Relaxed crystal structures

Rb2HgNiF6 (Fm-3m), relaxed in r2SCAN+U:
{"group": "Fm-3m", "cell": {"a": 8.587}, "sites": [["Ni", "4a", 0, 0, 0], ["Hg", "4b", 0.5, 0.5, 0.5], ["Rb", "8c", 0.25, 0.25, 0.25], ["F", "24e", 0.2338, 0, 0]]}
